Relaxed point defects in LiMgAlP2 (Pna21)

Each is one defect in a periodic cell, named by the atoms that it adds and removes. Nearby atoms may have rearranged, and its site needn't be the most stable one. Unless it was free, the lattice is the bulk crystal's, which may come from another functional.

Li in place of one P atom (Al12Li13Mg12P23, charge +2), relaxed in r2SCAN:
60
Lattice="-6.9498 0 6.5262 0 -8.3055 6.5262 6.9498 8.3055 6.5262" pbc="T T T"
Al -0.448 -1.231 3.205
Li -1.581 1.295 4.52
Li 1.645 3.167 4.606
P -0.324 -0.895 5.537
P 2.777 1.121 5.607
P -4.037 1.074 5.674
P 3.082 5.028 5.652
P -0.536 -5.38 5.811
P -0.621 3.04 6.041
Mg -2.721 -1.016 6.221
Mg 0.708 -3.15 6.286
Al 3.997 2.981 6.477
Al 0.599 1.055 6.554
Li -5.129 -1.349 7.609
Li -1.788 -3.124 7.829
Li 5.165 5.108 7.851
Li 1.749 -1.097 8.059
Li -0.339 -5.415 8.388
P -6.279 -3.134 8.881
P -2.86 -1.165 8.919
P 0.506 0.875 8.908
P -3.157 3.141 8.95
P 3.929 3.171 8.887
P -2.84 -5.118 8.982
P 0.591 -3.094 9.015
P 4.145 -1.211 8.977
P 4.22 7.136 8.979
P 0.711 5.249 9.142
Mg -4.417 0.879 9.423
Mg -0.659 3.081 9.544
Mg 6.338 3.044 9.56
Al -4.04 -3.115 9.67
Al -0.518 -1.07 9.715
Mg 2.921 0.927 9.652
Al 2.957 -3.098 9.819
Al 3.064 5.191 9.84
Mg -1.384 -3.723 10.765
Li -1.911 1.016 10.985
Li 1.802 3.02 11.102
Li -5.121 -5.279 11.155
Li 5.294 0.989 11.298
P -3.793 -3.302 12.077
P -0.474 -1.076 12.108
P -0.657 2.867 12.183
P 3.104 5.013 12.215
P -0.406 7.327 12.208
P 2.864 1.089 12.292
Mg 0.596 5.009 12.692
Mg -2.866 -0.969 12.876
Mg 4.124 -1.049 12.873
Al -6.268 -7.353 13.043
Al 0.506 0.973 13.006
Al -2.99 -5.345 13.14
Mg 0.781 -3.19 13.107
Al 4.036 2.991 13.093
Li -1.796 -3.174 14.387
Li 1.805 -1.085 14.592
P 0.483 0.842 15.397
Mg 2.91 0.965 16.077
Al -0.486 -1.131 16.346

Li in place of one P atom (Al12Li13Mg12P23, charge +4), loosely relaxed in r2SCAN:
60
Lattice="-6.9498 0 6.5262 0 -8.3055 6.5262 6.9498 8.3055 6.5262" pbc="T T T"
Al -0.733 -1.601 3.511
Li 1.566 3.128 4.601
Li -1.579 1.125 4.664
P -0.549 -5.304 5.677
P -0.285 -1.001 5.68
P -3.991 1.073 5.672
P 2.816 1.089 5.742
P 3.011 4.948 5.717
P -0.631 2.978 6.031
Mg -2.669 -1.003 6.379
Mg 0.854 -3.307 6.462
Al 0.58 1.045 6.621
Al 3.973 2.962 6.592
Li -1.511 -7.341 7.366
Li -5.244 -1.014 7.39
Li 5.057 5.201 7.629
Li -1.589 -3.149 7.895
Li 1.62 -1.083 8.121
P -6.27 -2.935 8.834
P -2.973 -5.076 8.872
P -3.174 3.226 8.94
P 4.216 7.168 8.878
P -2.776 -1.171 8.966
P 0.381 0.908 8.976
P 3.92 3.21 8.965
P 4.055 -1.158 9.138
P 0.59 -3.067 9.151
P 0.636 5.253 9.198
Mg 6.37 3.251 9.524
Mg -3.964 -7.338 9.552
Mg 2.752 1.008 9.616
Al -4.038 -3.012 9.651
Mg -3.795 0.946 9.735
Mg -0.741 3.096 9.695
Al 3.009 5.261 9.806
Al 2.884 -3.099 9.899
Al -0.482 -1.076 9.92
Mg -1.363 -4.084 10.554
Li 5.011 1.306 10.941
Li -4.862 -5.119 10.988
Li 1.772 3.134 11.088
Li -1.586 0.976 11.464
Al -6.276 -7.272 11.741
P -3.7 -3.266 12.062
P 3.064 5.173 12.169
P -0.378 -0.959 12.349
P 2.858 1.214 12.334
P -0.51 7.429 12.263
Mg 3.919 -1.074 12.377
P -0.649 2.976 12.365
Mg 0.6 5.129 12.685
Mg -2.841 -1.003 13
Al 4.001 3.189 12.999
Al -2.983 -5.298 13.137
Mg 0.697 -3.225 13.138
Al 0.586 1.119 13.165
Li -1.787 -3.13 14.548
Li 1.706 -1.092 14.57
P 0.467 0.884 15.645
Al -0.586 -1.154 16.413

Li in place of one P atom (Al12Li13Mg12P23, charge -2), loosely relaxed in r2SCAN:
60
Lattice="-6.9498 0 6.5262 0 -8.3055 6.5262 6.9498 8.3055 6.5262" pbc="T T T"
Li -0.847 0.564 1.728
Mg 1.582 1.055 2.801
Al -0.194 -1.204 3.514
Li -1.502 1.022 4.642
Li 1.802 3.09 4.707
P 3.067 5.035 5.615
P -0.525 -5.367 5.71
P 2.731 1.136 5.795
P -0.466 -0.981 5.884
P -0.645 3.092 5.853
Mg 0.683 -3.234 6.447
Mg -2.933 -0.878 6.409
Al 3.987 3.02 6.547
Al 0.484 1.148 6.629
Li 1.621 -0.977 7.88
Li -1.718 -2.885 7.976
Li -5.407 -1.241 7.961
Li 5.311 5.184 8.143
P -2.889 -4.936 8.839
P -3.179 3.179 8.887
P 3.908 3.253 8.926
P 0.629 -2.895 9.036
P 4.141 -1.156 8.983
P -2.977 -0.971 9.036
P 0.456 0.989 8.995
P 0.673 5.268 9.028
P 4.242 7.198 8.984
P -6.267 -3.253 9.085
Mg -3.97 -7.185 9.386
Mg 6.315 2.975 9.627
Mg -0.729 3.169 9.606
Mg -0.497 -5.094 9.682
Mg 2.902 0.965 9.656
Al 2.934 -3.067 9.761
Al -3.941 -3 9.791
Al -0.582 -0.996 9.824
Al 2.997 5.301 9.802
Li -2.583 1.164 10.466
Li -5.155 -5.112 11.041
Li 1.761 3.086 11.079
Li 5.321 0.981 11.433
P -3.923 -7.062 11.952
P -3.878 -3.186 12.169
P -0.432 -0.952 12.178
P -0.685 2.951 12.222
P 3.049 5.108 12.158
P -0.354 7.363 12.202
P 2.898 1.154 12.314
Mg 0.679 -3.138 12.902
Mg 4.151 -1.099 12.851
Mg -2.831 -0.904 12.851
Mg 0.612 5.04 12.878
Al -6.027 -7.23 13.042
Al -2.942 -5.217 13.029
Al 0.489 1.047 13.008
Al 4.106 3.138 13.012
Li -1.81 -3.1 14.311
Li 1.764 -1.075 14.544
P 0.504 0.844 15.384
Al -0.507 -1.126 16.337

Li in place of one P atom (Al12Li13Mg12P23, charge -4), relaxed in r2SCAN:
60
Lattice="-6.9498 0 6.5262 0 -8.3055 6.5262 6.9498 8.3055 6.5262" pbc="T T T"
Li -0.844 0.089 1.757
Mg 1.63 1.186 2.541
Al 0.659 -1.091 3.706
Li -1.374 0.761 4.465
Li 1.815 2.897 4.761
P 3.03 4.943 5.553
P -0.531 -5.297 5.684
P -0.594 2.961 5.799
P -0.293 -1.015 5.899
P 2.895 1.147 6.066
Mg -2.781 -0.893 6.354
Mg 0.773 -3.259 6.479
Al 4.081 3.109 6.629
Al 0.579 1.083 6.671
Li -5.197 -1.284 7.842
Li 1.703 -1.005 7.953
Li -1.636 -2.91 8.09
P 3.811 7.262 8.737
P -3.149 3.076 8.838
P -2.923 -4.85 8.897
P -6.155 -3.287 9.029
P 4.092 -1.217 9.026
P -2.718 -0.919 8.976
P 0.547 1.002 9.03
P 3.941 3.438 8.977
P 0.531 5.247 9.011
Li 5.498 5.671 8.979
P 0.663 -2.964 9.065
Mg 3.007 1.094 9.496
Mg -0.51 -5.196 9.65
Mg -0.74 3.093 9.598
Mg 6.33 3.053 9.622
Al 2.916 -3.203 9.74
Al -0.467 -1.004 9.811
Al 2.832 5.399 9.758
Al -3.999 -2.672 9.93
Li -2.658 1.129 10.521
Li -4.978 -5.024 10.89
Li 1.762 3.124 11.051
Li 5.264 1.051 11.526
P -3.918 -7.119 11.881
P -3.773 -3.225 12.235
P -0.343 -0.975 12.182
P -0.668 2.932 12.172
P 2.963 5.193 12.153
P -0.433 7.382 12.183
P 2.892 1.244 12.261
Mg 4.007 -1.149 12.77
Mg 0.658 -3.231 12.863
Mg -2.743 -0.95 12.908
Al -6.08 -7.225 12.96
Al -2.874 -5.321 12.979
Al 0.516 1.077 12.981
Mg 0.486 5.041 12.96
Al 4.066 3.22 13.054
Li -1.842 -3.18 14.377
Li 1.507 -1.072 14.448
P 0.376 0.888 15.365
Mg 2.904 1.181 15.807
Al -0.59 -1.113 16.333

Li in place of one P atom (Al12Li13Mg12P23, charge +3, atomic moments summing to 0.2 μB), relaxed in r2SCAN:
60
Lattice="-6.9498 0 6.5262 0 -8.3055 6.5262 6.9498 8.3055 6.5262" pbc="T T T"
Al -0.59 -1.484 3.393
Li -1.559 1.27 4.499
Li 1.625 3.167 4.596
P -0.33 -0.946 5.626
P -3.996 1.106 5.626
P 2.789 1.107 5.647
P -0.542 -5.333 5.736
P 3.091 5.03 5.678
P -0.619 3.019 6.023
Mg -2.755 -1.015 6.224
Mg 0.778 -3.183 6.329
Al 3.981 2.974 6.503
Al 0.592 1.057 6.577
Li -5.195 -1.266 7.61
Li -1.752 -3.084 7.786
Li 5.122 5.095 7.787
Li 1.726 -1.091 8.076
Li -0.325 -5.408 8.311
P -2.826 -5.099 8.948
P -6.277 -3.129 8.877
P -2.854 -1.164 8.895
P 0.468 0.881 8.929
P -3.174 3.187 8.93
P 3.917 3.16 8.903
P 0.599 -3.1 9.038
P 4.128 -1.189 9.003
P 4.207 7.102 8.997
P 0.674 5.219 9.163
Al -4.023 -3.087 9.642
Mg -4.148 0.914 9.569
Mg 2.873 0.938 9.644
Mg -0.712 3.068 9.605
Al -0.522 -1.079 9.735
Al 2.952 -3.074 9.849
Al 3.027 5.166 9.845
Mg -1.369 -3.759 10.739
Li -5.056 -5.205 11.026
Li 1.761 3.011 11.118
Li -1.736 0.952 11.207
Li 5.175 1.027 11.215
P -3.763 -3.285 12.045
P -0.461 -1.084 12.139
P -0.656 2.88 12.249
P 3.086 5.029 12.216
P -0.435 7.347 12.203
P 2.858 1.102 12.302
Al -6.261 -7.292 12.614
Mg 0.595 5.035 12.67
Mg -2.863 -0.994 12.912
Mg 4.101 -1.025 12.885
Al 0.529 0.969 13.037
Al -2.982 -5.305 13.125
Mg 0.782 -3.222 13.123
Al 4.019 3.013 13.076
Li -1.757 -3.152 14.435
Li 1.772 -1.132 14.623
P 0.503 0.822 15.419
Mg 2.948 0.976 16.011
Mg -0.607 3.029 16.006
Al -0.508 -1.142 16.342

Li in place of one P atom (Al12Li13Mg12P23, charge +1, atomic moments summing to 0.3 μB), relaxed in r2SCAN:
60
Lattice="-6.9498 0 6.5262 0 -8.3055 6.5262 6.9498 8.3055 6.5262" pbc="T T T"
Al -0.32 -1.153 3.32
Li -1.55 1.233 4.499
Li 1.627 3.171 4.615
P -3.985 1.122 5.532
P 2.745 1.126 5.62
P -0.52 -5.363 5.729
P -0.382 -0.981 5.707
P 3.101 5.045 5.655
P -0.606 3.021 6.042
Mg -2.816 -0.985 6.243
Mg 0.741 -3.187 6.297
Al 3.982 2.986 6.488
Al 0.576 1.015 6.587
Li -5.267 -1.317 7.705
Li -1.758 -3.03 7.772
Li 5.206 5.117 7.955
Li 1.717 -1.109 8.074
Li -0.305 -5.423 8.31
P -2.793 -5.08 8.918
P -2.918 -1.124 8.926
P 0.509 0.877 8.945
P -3.177 3.113 8.937
P 3.919 3.168 8.892
P -6.287 -3.172 8.953
P 0.596 -3.111 9.036
P 4.147 -1.218 8.968
P 4.268 7.134 9.029
P 0.707 5.235 9.123
Mg -4.659 0.844 9.417
Mg -0.675 3.083 9.54
Al -4.028 -3.112 9.64
Mg 6.336 3.001 9.55
Al -0.555 -1.07 9.71
Mg 2.933 0.915 9.674
Al 2.971 -3.112 9.817
Al 3.064 5.207 9.842
Mg -1.37 -3.78 10.738
Li -2.023 1.042 10.895
Li -5.135 -5.257 11.096
Li 1.791 3.026 11.106
Li 5.335 0.97 11.332
P -3.763 -3.304 12.056
P -0.491 -1.082 12.098
P -0.671 2.852 12.181
P 3.073 5.016 12.208
P -0.351 7.349 12.216
P 2.892 1.089 12.311
Mg 0.584 4.994 12.753
Mg -2.883 -0.96 12.861
Mg 4.189 -1.044 12.934
Al -6.169 -7.286 13.04
Al 0.504 0.95 12.986
Al 4.077 3.026 13.045
Al -2.982 -5.356 13.115
Mg 0.782 -3.181 13.086
Li -1.802 -3.174 14.36
Li 1.847 -1.113 14.623
P 0.502 0.813 15.372
Mg 2.964 1.009 15.974
Al -0.473 -1.145 16.352

Li in place of one P atom (Al12Li13Mg12P23, charge -1, atomic moments summing to 0.3 μB), relaxed in r2SCAN:
60
Lattice="-6.9498 0 6.5262 0 -8.3055 6.5262 6.9498 8.3055 6.5262" pbc="T T T"
Mg 1.731 1.023 2.804
Al -0.256 -1.188 3.537
Li -1.549 0.977 4.682
Li 1.853 3.121 4.719
P 3.075 5.043 5.629
P -0.53 -5.341 5.696
P 2.727 1.13 5.747
P -0.623 3.043 5.832
P -0.477 -1.002 5.903
Mg 0.702 -3.233 6.441
Mg -2.947 -0.909 6.397
Al 3.987 3.013 6.542
Al 0.499 1.108 6.627
Li -1.711 -2.892 7.933
Li -5.44 -1.21 7.92
Li 1.656 -0.991 7.909
Li 5.294 5.179 8.099
Li -0.916 -7.718 8.209
P -2.881 -4.989 8.828
P -3.174 3.171 8.892
P 3.906 3.244 8.917
P 0.635 -2.912 9.037
P 4.142 -1.148 8.992
P -2.99 -0.986 9.024
P 0.46 0.98 8.99
P 0.653 5.273 9.026
P 4.236 7.188 8.995
P -6.253 -3.195 9.079
Mg 6.317 3.01 9.611
Mg -0.716 3.168 9.62
Mg 2.898 0.966 9.672
Mg -0.558 -4.994 9.771
Al 2.949 -3.061 9.777
Al -3.934 -3.014 9.79
Al -0.58 -0.995 9.824
Al 2.982 5.283 9.792
Li -2.501 1.161 10.495
Li -5.16 -5.118 11.049
Li 1.759 3.076 11.102
Li 5.323 0.999 11.401
P -3.935 -7.076 11.97
P 3.042 5.094 12.149
P -3.856 -3.199 12.169
P -0.431 -0.954 12.177
P -0.684 2.954 12.228
P -0.345 7.396 12.231
P 2.897 1.147 12.313
Mg 4.149 -1.084 12.849
Mg 0.677 -3.145 12.898
Mg -2.825 -0.904 12.852
Mg 0.611 5.052 12.861
Al -6.043 -7.174 13.034
Al -2.942 -5.233 13.03
Al 0.49 1.05 13.008
Al 4.1 3.129 12.992
Li -1.815 -3.088 14.332
Li 1.74 -1.07 14.512
P 0.49 0.859 15.387
Mg 2.948 1.091 15.937
Al -0.5 -1.11 16.349

Li in place of one P atom (Al12Li13Mg12P23, charge -3, atomic moments summing to 0.3 μB), loosely relaxed in r2SCAN:
60
Lattice="-6.9498 0 6.5262 0 -8.3055 6.5262 6.9498 8.3055 6.5262" pbc="T T T"
Li -0.765 0.102 1.758
Mg 1.752 1.156 2.557
Al 0.666 -1.084 3.769
Li -1.453 0.803 4.487
Li 1.811 2.961 4.756
P 3.037 4.978 5.567
P -0.518 -5.331 5.694
P -0.612 2.987 5.782
P -0.35 -1.003 5.912
P 2.838 1.152 5.975
Mg -2.844 -0.884 6.338
Mg 0.76 -3.26 6.474
Al 4.041 3.095 6.621
Al 0.544 1.113 6.661
Li -5.186 -1.307 7.864
Li 1.692 -0.985 7.946
Li -1.636 -2.882 8.007
P -3.169 3.111 8.84
P 3.914 7.272 8.842
P -2.888 -4.87 8.852
Li 5.452 5.528 8.936
P 0.656 -2.946 9.048
P 4.101 -1.185 9.001
P -2.804 -0.924 8.987
P 0.521 1.006 9.02
P 3.949 3.403 8.976
P 0.557 5.256 8.987
P -6.158 -3.247 9.091
Mg -0.484 -5.2 9.614
Mg 2.973 1.071 9.577
Mg 6.346 3.01 9.631
Mg -0.738 3.126 9.593
Al 2.922 -3.146 9.745
Al -3.892 -2.857 9.842
Al -0.502 -0.997 9.803
Al 2.842 5.385 9.776
Li -2.574 1.158 10.557
Li -5.041 -5.039 10.968
Li 1.738 3.118 11.106
Li 5.27 1.015 11.514
P -3.929 -7.089 11.881
P -3.797 -3.206 12.197
P -0.389 -0.968 12.164
P -0.691 2.944 12.18
P 2.962 5.172 12.16
P -0.417 7.364 12.184
P 2.888 1.216 12.289
Mg 0.651 -3.201 12.845
Mg 4.057 -1.151 12.839
Mg -2.779 -0.921 12.885
Al -6.067 -7.256 12.967
Al -2.892 -5.288 12.975
Al 0.489 1.064 12.97
Al 4.082 3.202 13.019
Mg 0.492 5.037 12.969
Li -1.834 -3.136 14.338
Li 1.604 -1.063 14.465
P 0.396 0.872 15.348
Mg 2.9 1.194 15.807
Al -0.575 -1.118 16.322

Li in place of one Al atom (Al11Li13Mg12P24, charge -2), relaxed in r2SCAN:
60
Lattice="-6.9498 0 6.5262 0 -8.3055 6.5262 6.9498 8.3055 6.5262" pbc="T T T"
P 0.386 0.94 2.537
Al -0.502 -1.073 3.321
Li 1.711 3.024 4.619
Li -1.614 1.047 4.718
P 3.048 5.025 5.577
P -0.699 -5.112 5.688
P -0.431 -0.937 5.714
P -4.014 1.109 5.688
P 2.862 1.111 5.735
P -0.593 3.052 5.752
Mg 0.664 -3.139 6.351
Mg -2.867 -0.998 6.358
Al 0.55 1.096 6.528
Al 4.006 3.047 6.498
Li 0.498 -7.045 6.623
Li -5.563 -0.842 7.649
Li -1.719 -3.108 7.848
Li 5.214 5.227 7.948
Li 1.714 -1.035 7.954
P -3.054 -5.039 8.827
P -6.315 -2.96 8.929
P 4.119 -1.192 8.926
P 0.494 0.909 8.905
P -3.037 3.185 8.866
P 3.914 3.25 8.859
P 0.653 -3.027 8.994
P -2.821 -1.155 8.988
P 0.629 5.287 8.953
P 4.109 7.16 8.966
Mg -4.067 -7.274 9.641
Mg -0.67 -5.162 9.589
Mg -4.156 0.931 9.588
Mg 2.933 0.978 9.62
Mg -0.624 3.126 9.573
Mg 6.314 3.21 9.642
Al -4.026 -3.077 9.735
Al 2.967 -3.109 9.743
Al -0.518 -1.104 9.77
Al 2.942 5.249 9.755
Li -1.73 1.027 11.186
Li 1.765 3.085 11.188
Li -5.299 -5.326 11.398
Li 5.447 1.092 11.429
P -3.898 -3.292 12.114
P -0.428 -0.91 12.145
P 2.977 5.085 12.113
P 2.858 1.142 12.238
P -0.634 2.986 12.216
P -0.462 7.356 12.151
Mg -2.846 -1.06 12.824
Mg 4.118 -1.038 12.831
Mg 0.571 5.17 12.79
Mg 0.672 -3.128 12.851
Al -2.921 -5.311 13.004
Al 4.012 3.116 12.981
Al 0.542 1.09 13.054
Li -1.752 -3.173 14.406
Li 1.73 -1.016 14.56
P 0.437 0.922 15.429
Al -0.544 -1.116 16.35

Li in place of one Al atom (Al11Li13Mg12P24, charge -1, atomic moments summing to 0.5 μB), relaxed in r2SCAN:
60
Lattice="-6.9498 0 6.5262 0 -8.3055 6.5262 6.9498 8.3055 6.5262" pbc="T T T"
P 0.345 0.949 2.54
Al -0.54 -1.094 3.314
Li 1.738 3.043 4.622
Li -1.62 1.057 4.705
P 3.06 5.026 5.595
P -0.713 -5.101 5.694
P -0.441 -0.916 5.703
P -4.032 1.119 5.68
P 2.844 1.109 5.717
P -0.607 3.055 5.765
Mg 0.659 -3.118 6.359
Mg -2.879 -0.992 6.36
Al 0.542 1.105 6.542
Al 4.01 3.031 6.497
Li 0.513 -7.067 6.586
Li -5.575 -0.866 7.669
Li -1.735 -3.109 7.861
Li 5.201 5.213 7.919
Li 1.728 -1.032 7.967
P -3.061 -5.034 8.851
P -6.314 -2.963 8.936
P 4.137 -1.185 8.948
P 0.495 0.908 8.915
P -3.042 3.198 8.87
P 3.923 3.235 8.865
P 0.655 -3.02 8.996
P -2.821 -1.143 8.986
P 0.647 5.273 8.962
P 4.108 7.156 8.958
Mg -4.147 0.953 9.549
Mg -4.069 -7.284 9.627
Mg -0.68 -5.122 9.634
Mg 2.93 0.973 9.624
Mg -0.627 3.124 9.578
Mg 6.335 3.19 9.604
Al -4.026 -3.053 9.746
Al 2.97 -3.099 9.757
Al -0.513 -1.103 9.777
Al 2.956 5.24 9.751
Li -1.725 1.015 11.172
Li 1.773 3.076 11.164
Li -5.265 -5.274 11.343
Li 5.419 1.081 11.368
P -3.903 -3.27 12.123
P 3.004 5.079 12.114
P -0.425 -0.919 12.154
P 2.861 1.131 12.245
P -0.63 2.975 12.219
P -0.443 7.34 12.163
Mg -2.84 -1.043 12.839
Mg 4.12 -1.035 12.839
Mg 0.585 5.139 12.803
Mg 0.677 -3.133 12.857
Al -2.946 -5.29 13.013
Al 3.994 3.086 13.016
Al 0.54 1.08 13.053
Li -1.745 -3.165 14.405
Li 1.724 -1.03 14.531
P 0.441 0.91 15.43
Al -0.516 -1.132 16.353

Mg in place of one P atom (Al12Li12Mg13P23, charge +1), loosely relaxed in r2SCAN:
60
Lattice="-6.9498 0 6.5262 0 -8.3055 6.5262 6.9498 8.3055 6.5262" pbc="T T T"
P 0.4 1.1 2.305
Al -0.621 -0.908 3.152
Li -1.388 1.587 4.143
Li 1.718 3.084 4.816
Mg 0.422 -2.905 5.197
P -0.58 -0.687 5.526
P 3.089 4.995 5.693
P -0.598 -5.184 5.822
P 2.815 1.113 5.769
P -0.558 3.175 5.829
Mg -2.95 -0.883 6.265
Al 0.541 1.109 6.584
Al 3.996 2.988 6.593
Li -1.779 -2.906 7.737
Mg 1.524 -4.771 7.841
Li 5.081 5.16 7.894
Li -5.331 -0.979 7.973
Li 1.382 -1.584 8.132
P -2.926 3.083 8.85
P -3.045 -1.069 8.934
P 0.408 0.742 8.916
P -2.867 -4.979 9.047
P 3.852 3.157 8.981
P 4.072 7.146 8.957
P -6.395 -2.965 9.077
P 4.084 -1.249 9.092
P 0.666 5.295 9.101
Mg -4.046 -7.273 9.588
Mg -0.513 3.035 9.597
Mg 6.273 3.119 9.584
Mg 2.769 0.854 9.672
Mg -4.195 0.978 9.702
Al -4.015 -3.022 9.789
Al -0.791 -1.19 9.785
Al 3.019 -3.276 9.851
Al 2.972 5.216 9.854
Mg -0.529 -3.978 9.974
Li -5.11 -5.233 11.076
Li -1.736 1.028 11.214
Li 5.172 1.118 11.262
Li 1.852 3.09 11.277
P -4.142 -7.084 12.218
P -0.509 -0.926 12.203
P 3.057 5.073 12.235
P -0.459 7.415 12.216
P -4.051 -3.246 12.282
P -0.641 3.005 12.282
P 2.837 1.155 12.367
Mg 4.057 -1.028 12.845
Mg 0.616 5.157 12.855
Al -6.433 -7.207 12.989
Al -2.841 -5.263 12.988
Mg 0.727 -3.041 13.017
Mg -2.904 -1 13.035
Al 0.484 1.079 13.094
Al 4.016 3.083 13.186
Li -1.675 -3.153 14.553
Li 1.72 -0.985 14.622
P 0.442 0.926 15.486
Al -0.542 -1.106 16.381

Mg in place of one P atom (Al12Li12Mg13P23, charge +3), relaxed in r2SCAN:
60
Lattice="-6.9498 0 6.5262 0 -8.3055 6.5262 6.9498 8.3055 6.5262" pbc="T T T"
Al -0.428 -1.081 3.272
Li -1.543 1.217 4.614
Li 1.602 3.125 4.676
P -0.358 -0.934 5.641
P -3.967 1.077 5.581
P -0.508 -5.406 5.746
P 3.072 5.002 5.707
P 2.785 1.097 5.762
Mg 0.737 -3.184 6.129
P -0.653 3.01 6.094
Mg -2.775 -1.034 6.285
Al 0.559 1.029 6.636
Al 3.99 2.973 6.564
Li -5.524 -0.824 7.53
Li -1.706 -3.055 7.822
Li 5.194 5.103 7.799
Li 1.653 -1.159 8.028
Mg -0.166 -5.838 8.332
P -2.807 -5.103 8.908
P -6.241 -2.982 8.888
P -2.833 -1.094 8.945
P 4.089 -1.237 9.032
P 0.442 0.849 8.982
P -3.204 3.11 8.987
P 3.961 3.139 8.959
P 4.24 7.087 8.951
P 0.568 -3.188 9.08
P 0.699 5.189 9.159
Al -4.01 -2.98 9.62
Mg 2.827 0.915 9.612
Mg -0.712 3.063 9.629
Mg 6.382 3.181 9.585
Mg -4.38 0.848 9.708
Al -0.53 -1.103 9.827
Al 3.08 5.176 9.834
Al 2.93 -3.141 9.878
Mg -1.392 -3.864 10.74
Li -4.72 -5.187 10.909
Li 5.037 1.061 11.13
Li 1.786 3.054 11.106
Li -1.809 0.997 11.164
Al -6.234 -7.376 11.679
P -3.735 -3.28 12.057
P -0.428 -1.029 12.238
P 3.139 5.022 12.19
P -0.463 7.325 12.179
P 2.831 1.109 12.327
P -0.647 2.928 12.307
Mg 0.691 5.065 12.762
Mg 4.069 -1.04 12.87
Mg -2.843 -0.988 12.958
Al 4.037 3.016 13.031
Mg 0.761 -3.22 13.131
Al 0.53 1.038 13.08
Al -3.026 -5.335 13.175
Li -1.791 -3.2 14.439
Li 1.739 -1.134 14.626
P 0.491 0.833 15.602
Mg 3.057 0.935 15.935
Al -0.572 -1.252 16.368

Mg in place of one P atom (Al12Li12Mg13P23, charge -1), loosely relaxed in r2SCAN:
60
Lattice="-6.9498 0 6.5262 0 -8.3055 6.5262 6.9498 8.3055 6.5262" pbc="T T T"
P 0.346 1.114 2.411
Al -0.671 -0.853 3.282
Li 2.011 3.346 4.558
Li -1.845 1.239 4.939
Mg 0.342 -2.895 5.243
P -0.605 -0.682 5.674
P -0.647 -5.182 5.771
P 2.739 1.227 5.771
P 3.304 5.113 5.882
P -0.793 3.151 5.974
Mg -3.038 -0.995 6.323
Al 0.5 -7.099 6.561
Al 4.082 2.983 6.607
Al 0.496 1.303 6.65
Li 1.104 -1.041 7.839
Mg 1.318 -3.975 7.973
Li -5.432 -0.969 7.986
Li 5.023 5.197 8.009
Li -1.516 -2.808 8.057
P -3.114 -1.071 8.869
P 0.441 1.097 8.942
P -3.102 -4.97 8.955
P 4.329 -1.01 8.992
P 3.92 3.194 8.987
P -3.336 3.448 8.951
P -6.486 -2.913 9.112
P 0.618 5.244 9.138
P 4.031 7.19 9.077
Mg 6.337 3.088 9.5
Mg -4.09 -7.243 9.585
Mg 2.805 0.922 9.581
Al -4.096 -2.957 9.738
Mg -4.167 1.027 9.728
Mg -0.863 3.089 9.728
Al 2.917 5.19 9.849
Mg -0.756 -4.972 9.95
Li -1.168 -0.27 10.028
Al 3.079 -2.687 10.054
Al 0.548 -2.491 10.103
Li -5.086 -5.17 11.115
Li 5.16 1.084 11.14
Li 1.658 3.023 11.059
P -0.322 -1.2 12.103
P -4.094 -3.131 12.209
P 2.946 5.046 12.188
P -0.378 7.489 12.229
P -4.185 -7.055 12.284
P 2.872 1.143 12.261
P -0.636 2.911 12.302
Mg -2.809 -0.881 12.831
Al 0.537 0.938 12.919
Mg 0.523 5.12 12.854
Mg 0.827 -3.282 13.033
Mg 4.192 -0.89 13.015
Al -3.066 -5.14 13.134
Al 3.95 3.119 13.1
Li -1.628 -3.006 14.412
Li 1.71 -1.091 14.499
P 0.512 0.912 15.346
Al -0.406 -1.032 16.368

Mg in place of one P atom (Al12Li12Mg13P23, charge -3), loosely relaxed in r2SCAN:
60
Lattice="-6.9498 0 6.5262 0 -8.3055 6.5262 6.9498 8.3055 6.5262" pbc="T T T"
P 0.342 0.906 2.371
Al -0.578 -1.051 3.293
Li 2.198 3.248 4.455
Li -1.849 1.19 5.044
P -0.702 -5.43 5.545
P -0.518 -0.719 5.634
P -4.143 1.198 5.822
P 2.773 1.218 5.753
P 3.096 5.174 5.816
Mg 0.336 -3.12 5.954
P -0.771 3.171 5.951
Mg -2.892 -1.032 6.434
Al 0.491 1.296 6.604
Al 3.989 3.09 6.597
Li 1.143 -1.049 7.689
Li -5.388 -1.048 8.01
Li 5.143 5.174 7.995
Li -1.635 -3.08 8.272
Mg 1.005 -3.479 8.694
P -3.048 -5.052 8.908
P -2.983 -1.079 8.996
P 0.396 0.955 8.962
P 3.899 3.17 8.95
P -3.122 3.35 9.023
P -6.373 -3.056 9.085
P 4.119 7.129 9.063
P 0.716 5.216 9.199
Mg -3.997 -7.326 9.63
Mg 2.812 0.842 9.59
Mg -4.198 1.047 9.572
Mg -0.701 3.18 9.599
Al -0.524 -1.209 9.738
Al -4.026 -3.047 9.782
Al 2.979 5.2 9.838
Mg -0.684 -5.255 9.859
Al 3.148 -2.726 9.951
Li 5.203 0.877 11.038
Li -5.198 -5.223 11.149
Li -1.683 0.994 11.121
Li 1.756 3.06 11.098
Mg 0.569 -3.056 11.483
P -4.041 -3.178 12.147
P -0.525 -0.881 12.234
P 3.063 5.025 12.199
P 2.84 1.116 12.252
P -0.646 2.976 12.315
P -0.365 7.38 12.266
Mg 0.641 5.1 12.895
Mg -2.95 -0.962 13
Mg 4.185 -0.926 13.019
Al -6.45 -7.181 13.074
Al 0.556 1.054 13.104
Al 4.044 3.04 13.056
Al -3.074 -5.12 13.193
Li 1.524 -1.595 13.976
Li -1.137 -2.934 14.071
P 0.617 0.868 15.447
P -2.493 -1.023 15.581
Mg -0.622 2.997 16.021
Al -0.277 -1.113 16.418
